Relaxed structures from a DFT study of a free-standing (01-11) film of 6 cation layers cut from hexagonal (P-3m1) La2O3; indexed on a 3.9 × 3.9 × 6.1 Å cell, 2×1 cell, with 1 NH3 taken up on each face per 55 Å² cell

They can include metastable forms, forms that only their symmetry keeps from distorting, and reference structures, such as a clean host or a free molecule. Many lattices were held, and may come from another functional. Learned potentials proposed many of the starting structures, and made any amorphous part.

A film (6 H, 24 La, 2 N and 36 O atoms), relaxed in r2SCAN+rVV10:
68
Lattice="7.8549 0 0 1.9637 6.9654 0 0 0 34" pbc="T T F"
H 8.576 3.44 7.01
H 6.958 3.395 7.134
H 7.82 6.707 7.401
N 7.816 3.358 7.684
O 5.906 0.002 8.326
O 2.011 0.079 8.727
La 7.991 1.223 9.199
La 3.908 1.249 9.422
O 2.183 3.017 9.822
O 5.626 3.107 9.846
La 7.853 4.793 9.781
La 3.951 4.937 9.888
O 1.867 6.008 10.399
O 6.017 6.05 10.466
O 7.863 1.662 11.502
O 3.926 1.58 11.715
La 1.961 2.776 12.274
La 5.901 2.781 12.261
O 3.923 4.726 12.34
O 7.878 4.626 12.464
La 1.953 6.494 12.71
La 5.904 6.474 12.813
O 1.928 0.617 13.487
O 5.93 0.633 13.49
O 1.988 3.378 14.578
O 5.875 3.406 14.561
La 3.92 4.506 15.294
La 7.871 4.497 15.253
O 1.965 6.308 15.598
O 5.896 6.354 15.554
La 1.973 1.225 15.773
La 5.89 1.235 15.767
O 3.938 2.377 16.44
O 7.853 2.37 16.414
O 3.936 4.984 17.586
O 7.851 4.978 17.559
La 1.961 6.129 18.226
La 5.899 6.12 18.233
O 1.969 1.046 18.402
O 5.892 1 18.446
La 7.869 2.849 18.706
La 3.917 2.857 18.746
O 5.914 3.949 19.438
O 1.946 3.976 19.422
O 2.005 6.736 20.513
O 5.859 6.721 20.51
La 5.885 0.879 21.187
La 1.981 0.86 21.29
O 3.911 2.727 21.536
O 7.865 2.629 21.659
La 1.973 4.578 21.726
La 5.888 4.573 21.739
O 7.862 5.774 22.285
O 3.925 5.692 22.498
O 5.771 1.303 23.534
O 2.067 1.346 23.601
La 7.837 2.417 24.112
La 3.936 2.561 24.219
O 6.163 4.246 24.154
O 1.751 4.337 24.178
La 7.881 6.105 24.579
La 3.797 6.131 24.801
O 7.814 0.31 25.272
O 3.919 0.386 25.674
N 3.972 3.997 26.317
H 3.969 0.647 26.598
H 4.829 3.96 26.867
H 3.211 3.915 26.99

A film (6 H, 24 La, 2 N and 36 O atoms), relaxed in r2SCAN+rVV10:
68
Lattice="7.8549 0 0 1.9637 6.9654 0 0 0 34" pbc="T T F"
H 4.651 3.428 7.012
H 3.032 3.383 7.138
H 3.894 6.696 7.405
N 3.89 3.346 7.687
O 3.944 6.957 8.33
O 5.942 0.067 8.731
La 4.067 1.212 9.203
La 7.838 1.238 9.426
O 6.113 3.005 9.826
La 3.929 4.782 9.785
O 1.701 3.096 9.85
La 7.882 4.926 9.892
O 5.798 5.997 10.401
O 2.093 6.039 10.471
O 3.939 1.651 11.505
O 7.857 1.569 11.72
La 1.977 2.77 12.265
La 5.891 2.764 12.277
O 7.854 4.714 12.344
O 3.954 4.616 12.464
La 5.883 6.482 12.712
La 1.981 6.463 12.817
O 2.007 0.622 13.494
O 5.858 0.605 13.491
O 1.953 3.396 14.566
O 5.917 3.369 14.58
La 3.947 4.488 15.262
La 7.851 4.496 15.295
O 1.975 6.341 15.561
O 5.893 6.301 15.605
La 1.97 1.226 15.773
La 5.901 1.215 15.777
O 3.931 2.364 16.422
O 7.867 2.366 16.441
O 3.931 4.965 17.572
O 7.866 4.972 17.585
La 1.975 6.107 18.235
La 5.894 6.119 18.235
O 1.97 0.99 18.443
O 5.899 1.038 18.401
La 3.951 2.842 18.719
La 7.846 2.84 18.74
O 1.98 3.93 19.44
O 5.89 3.967 19.437
O 1.938 6.71 20.505
O 5.932 6.741 20.518
La 1.961 0.878 21.193
La 5.91 0.853 21.292
O 7.841 2.657 21.586
O 3.96 2.685 21.651
La 1.968 4.56 21.733
La 5.907 4.575 21.746
O 3.924 5.782 22.288
O 7.878 5.678 22.477
O 2.011 1.318 23.547
O 5.866 1.298 23.608
La 3.952 2.519 24.112
O 5.597 4.297 24.169
O 2.209 4.352 24.19
La 7.853 2.37 24.277
La 3.91 6.126 24.586
La 8.003 6.049 24.79
O 7.893 0.281 25.319
O 3.964 0.385 25.683
N 7.788 3.962 26.288
H 3.94 0.453 26.642
H 6.905 3.869 26.79
H 8.512 3.798 26.988

A film (6 H, 24 La, 2 N and 36 O atoms), relaxed in r2SCAN+rVV10:
68
Lattice="7.8549 0 0 1.9637 6.9654 0 0 0 34" pbc="T T F"
H 3.271 3.542 7.017
H 4.879 3.474 7.206
H 7.851 6.887 7.358
N 3.999 3.38 7.712
O 7.825 6.954 8.317
O 1.933 0.093 8.682
La 3.787 1.291 9.21
La 7.879 1.213 9.415
La 3.938 4.97 9.724
O 1.724 2.987 9.811
O 6.19 3.043 9.832
La 7.838 4.82 9.888
O 5.924 6.042 10.392
O 1.923 6.022 10.454
O 3.911 1.663 11.523
O 7.865 1.558 11.713
La 1.966 2.78 12.269
La 5.883 2.764 12.255
O 7.829 4.653 12.349
O 3.95 4.685 12.414
La 5.878 6.487 12.707
La 1.975 6.461 12.808
O 1.997 0.632 13.497
O 5.857 0.598 13.484
O 1.956 3.411 14.563
O 5.898 3.373 14.564
La 3.943 4.501 15.267
La 7.838 4.499 15.282
O 1.967 6.347 15.562
O 5.888 6.305 15.603
La 1.963 1.234 15.769
La 5.892 1.221 15.766
O 3.925 2.371 16.421
O 7.857 2.375 16.427
O 3.926 4.971 17.571
O 7.856 4.975 17.577
La 1.965 6.112 18.229
La 5.89 6.126 18.232
O 1.96 0.998 18.435
O 5.894 1.043 18.396
La 3.944 2.847 18.717
La 7.838 2.846 18.731
O 1.971 3.935 19.435
O 5.884 3.973 19.434
O 1.93 6.715 20.501
O 5.924 6.749 20.514
La 1.952 0.885 21.19
La 5.903 0.86 21.29
O 3.952 2.693 21.649
O 7.833 2.662 21.583
La 1.959 4.566 21.728
La 5.898 4.582 21.743
O 3.915 5.788 22.285
O 7.87 5.684 22.474
O 2.003 1.324 23.544
O 5.858 1.304 23.605
La 3.944 2.525 24.109
O 5.59 4.303 24.166
O 2.2 4.358 24.187
La 7.844 2.376 24.274
La 3.901 6.132 24.583
La 7.995 6.054 24.787
O 7.884 0.287 25.316
O 3.956 0.391 25.68
N 7.782 3.967 26.286
H 3.93 0.459 26.639
H 6.901 3.873 26.791
H 8.508 3.803 26.983
